Relaxed structures: Fr5AuBr4

In Fr5AuBr4, one Br atom in 12 (site 2 of 2) was replaced by S or Se. All runs used one cell of 30 atoms, in which the atoms and the lattice relaxed.

Fr5AuBr4 (Fmmm), relaxed in HSE06:
{"group": "Fmmm", "cell": {"a": 7.507, "b": 7.508, "c": 37.528}, "sites": [["Au", "4b", 0, 0, 0.5], ["Br", "8i", 0, 0, 0.0999], ["Br", "8i", 0, 0, 0.3001], ["Fr", "4a", 0, 0, 0], ["Fr", "8i", 0, 0, 0.2], ["Fr", "8i", 0, 0, 0.4001]]}

Fr5AuBr4 (started in Fmmm), relaxed in PBEsol (doubtful: it relaxed to a cell whose proportions differ from the given one's by over 8%):
{"group": "I4/mmm", "cell": {"a": 5.168, "c": 36.528}, "sites": [["Au", "2b", 0, 0, 0.5], ["Br", "4e", 0, 0, 0.0996], ["Br", "4e", 0, 0, 0.3005], ["Fr", "2a", 0, 0, 0], ["Fr", "4e", 0, 0, 0.1999], ["Fr", "4e", 0, 0, 0.4011]]}

Fr5AuBr4 (Fmmm), relaxed in r2SCAN:
{"group": "Fmmm", "cell": {"a": 7.452, "b": 7.453, "c": 37.25}, "sites": [["Au", "4b", 0, 0, 0.5], ["Br", "8i", 0, 0, 0.0997], ["Br", "8i", 0, 0, 0.3004], ["Fr", "4a", 0, 0, 0], ["Fr", "8i", 0, 0, 0.2], ["Fr", "8i", 0, 0, 0.4008]]}

S substituting for Br (site 2 of 2) in Fr5AuBr4 (Fmmm), 1 in 12, spin-polarized, relaxed in HSE06 (doubtful: the run may have ended in a false, metastable or unconverged electronic or spin state):
30
Lattice="5.3254 5.3254 0 5.2941 -10.6194 0 -2.6627 -2.6627 -18.7102" pbc="T T T"
Fr 2.663 2.663 -18.698
Br 2.642 -7.968 -14.97
Fr -0.011 -5.314 -14.967
Fr 5.305 -5.305 -14.967
Br 2.652 -2.652 -14.97
Fr 0 0 -14.979
Br 2.663 2.663 -14.922
Fr 2.638 -7.964 -11.225
Br 5.311 -5.311 -11.226
Fr 2.656 -2.656 -11.225
Br 0 0 -11.217
Br 5.309 0.017 -11.226
Fr 2.663 2.663 -11.165
Br 2.647 -7.972 -7.483
Fr 5.31 -5.31 -7.484
Br 2.647 -2.647 -7.483
Fr 0 0 -7.486
Fr 5.309 0.016 -7.484
S 2.663 2.663 -7.494
Fr 2.663 2.663 -3.802
Br 5.311 -5.311 -3.742
Fr 2.655 -2.655 -3.741
Fr 7.964 -2.639 -3.741
Br 0 0 -3.75
Br 5.309 0.017 -3.742
Fr 5.306 -5.306 -0.002
Au 2.651 -2.651 0.002
Au 7.969 -2.643 0.002
Fr 5.313 0.012 -0.002
Au 2.663 2.663 -0.041

S substituting for Br (site 2 of 2) in Fr5AuBr4 (Fmmm), 1 in 12, spin-polarized, relaxed in PBEsol (doubtful: it relaxed to a cell whose proportions differ from the given one's by over 8%):
30
Lattice="5.138 5.138 0 5.1811 -10.3191 0 -2.569 -2.569 -18.1627" pbc="T T T"
Br 2.603 -7.741 -14.55
Fr 0.016 -5.154 -14.56
Fr 5.165 -5.165 -14.56
Br 2.578 -2.578 -14.55
Fr 0 0 -14.574
Br 2.569 2.569 -14.492
Fr 2.594 -7.732 -10.884
Br 5.172 -5.172 -10.93
Fr 2.587 -2.587 -10.884
Br 0 0 -10.931
Br 5.147 -0.009 -10.93
Fr 2.569 2.569 -10.785
Fr 5.196 -5.196 -7.261
Fr 0 0 -7.256
Fr 5.123 0.015 -7.261
Br 2.595 -7.733 -7.244
Br 2.586 -2.586 -7.244
S 2.569 2.569 -7.198
Fr 2.569 2.569 -3.712
Br 5.17 -5.17 -3.602
Fr 2.586 -2.586 -3.611
Fr 7.733 -2.595 -3.611
Br 0 0 -3.602
Br 5.149 -0.011 -3.602
Au 2.569 2.569 -0.101
Fr 5.161 -5.161 -0.008
Au 2.579 -2.579 0.001
Au 7.74 -2.602 0.001
Fr 0 0 -0.001
Fr 5.158 -0.02 -0.008

S substituting for Br (site 2 of 2) in Fr5AuBr4 (Fmmm), 1 in 12, spin-polarized, relaxed in r2SCAN:
30
Lattice="5.2683 5.2683 0 5.2699 -10.5382 0 -2.6341 -2.6341 -18.5409" pbc="T T T"
Au -0.002 -5.266 -18.539
Au 5.272 -5.272 -18.539
Fr 2.634 2.634 -18.525
Fr 0.001 -5.269 -14.852
Fr 5.269 -5.269 -14.852
Fr 0 0 -14.874
Br 2.638 -7.906 -14.845
Br 2.632 -2.632 -14.845
Br 2.634 2.634 -14.765
Fr 2.631 -7.899 -11.119
Br 5.28 -5.28 -11.137
Fr 2.639 -2.639 -11.119
Br 0 0 -11.146
Br 5.259 0.01 -11.137
Fr 2.634 2.634 -11.014
Br 2.63 -7.898 -7.406
Fr 5.284 -5.284 -7.413
Br 2.64 -2.64 -7.406
Fr 0 0 -7.412
Fr 5.254 0.014 -7.413
S 2.634 2.634 -7.386
Fr 2.634 2.634 -3.801
Br 5.277 -5.277 -3.696
Fr 2.638 -2.638 -3.692
Fr 7.9 -2.632 -3.692
Br 0 0 -3.685
Br 5.261 0.007 -3.696
Au 2.634 2.634 -0.096
Fr 5.267 -5.267 -0.006
Fr 5.271 -0.003 -0.006

Se substituting for Br (site 2 of 2) in Fr5AuBr4 (Fmmm), 1 in 12, spin-polarized, relaxed in HSE06:
30
Lattice="5.3183 5.3183 0 5.3172 -10.6355 0 -2.6591 -2.6591 -18.7815" pbc="T T T"
Fr 2.66 -7.979 -18.778
Fr 2.657 -2.657 -18.778
Au 0 0 -18.759
Br 2.659 -7.977 -15.029
Fr 0 -5.319 -15.036
Fr 5.317 -5.317 -15.036
Br 2.658 -2.658 -15.029
Fr 0 0 -15.027
Br 2.659 2.659 -15.046
Fr 2.658 -7.976 -11.271
Br 5.315 -5.315 -11.28
Fr 2.659 -2.659 -11.271
Br 0 0 -11.255
Br 5.32 -0.002 -11.28
Fr 2.659 2.659 -11.305
Br 2.682 -8 -7.508
Fr 5.29 -5.29 -7.513
Br 2.635 -2.635 -7.508
Fr 0 0 -7.517
Fr 5.346 -0.027 -7.513
Se 2.659 2.659 -7.512
Br 0 0 -3.769
Br 5.317 -5.317 -3.744
Fr 2.66 -2.66 -3.747
Fr 7.975 -2.657 -3.747
Br 5.319 -0.001 -3.744
Fr 2.659 2.659 -3.713
Au 2.659 -2.659 -0.001
Au 7.977 -2.658 -0.001
Fr 0 0 -0.004

Se substituting for Br (site 2 of 2) in Fr5AuBr4 (Fmmm), 1 in 12, spin-polarized, relaxed in PBEsol (doubtful: it relaxed to a cell whose proportions differ from the given one's by over 8%):
30
Lattice="5.1486 5.1486 0 5.1951 -10.3438 0 -2.5743 -2.5743 -18.2233" pbc="T T T"
Br 2.61 -7.759 -14.599
Fr 0.019 -5.167 -14.613
Fr 5.177 -5.177 -14.613
Br 2.585 -2.585 -14.599
Fr 0 0 -14.622
Br 2.574 2.574 -14.578
Br 5.18 -5.18 -10.968
Br 0 0 -10.975
Br 5.163 -0.015 -10.968
Fr 2.606 -7.755 -10.926
Fr 2.589 -2.589 -10.926
Fr 2.574 2.574 -10.909
Br 2.613 -7.762 -7.269
Fr 5.161 -5.161 -7.285
Br 2.582 -2.582 -7.269
Fr 0 0 -7.282
Fr 5.183 -0.034 -7.285
Se 2.574 2.574 -7.228
Br 5.179 -5.179 -3.613
Fr 2.589 -2.589 -3.618
Fr 7.755 -2.606 -3.618
Br 0 0 -3.61
Br 5.164 -0.016 -3.613
Fr 2.574 2.574 -3.63
Au 2.574 2.574 -0.056
Fr 5.173 -5.173 -0.005
Au 2.586 -2.586 0.002
Au 7.758 -2.609 0.002
Fr 0 0 -0.002
Fr 5.171 -0.022 -0.005

Se substituting for Br (site 2 of 2) in Fr5AuBr4 (Fmmm), 1 in 12, spin-polarized, relaxed in r2SCAN:
30
Lattice="5.2563 5.2563 0 5.2985 -10.5548 0 -2.6281 -2.6281 -18.6099" pbc="T T T"
Br 2.66 -7.916 -14.902
Fr 0.016 -5.273 -14.915
Fr 5.282 -5.282 -14.915
Br 2.639 -2.639 -14.902
Fr 0 0 -14.918
Br 2.628 2.628 -14.891
Fr 2.656 -7.912 -11.159
Br 5.287 -5.287 -11.195
Fr 2.643 -2.643 -11.159
Br 0 0 -11.194
Br 5.268 -0.011 -11.195
Fr 2.628 2.628 -11.165
Br 2.669 -7.926 -7.428
Fr 5.257 -5.257 -7.442
Br 2.629 -2.629 -7.428
Fr 0 0 -7.442
Fr 5.298 -0.041 -7.442
Se 2.628 2.628 -7.411
Br 5.288 -5.288 -3.695
Fr 7.912 -2.655 -3.702
Fr 2.643 -2.643 -3.702
Br 0 0 -3.698
Br 5.266 -0.01 -3.695
Fr 2.628 2.628 -3.694
Fr 5.282 -5.282 -0.001
Au 7.915 -2.659 0
Au 2.64 -2.64 0
Fr 0 0 -0.001
Fr 5.273 -0.017 -0.001
Au 2.628 2.628 -0.026
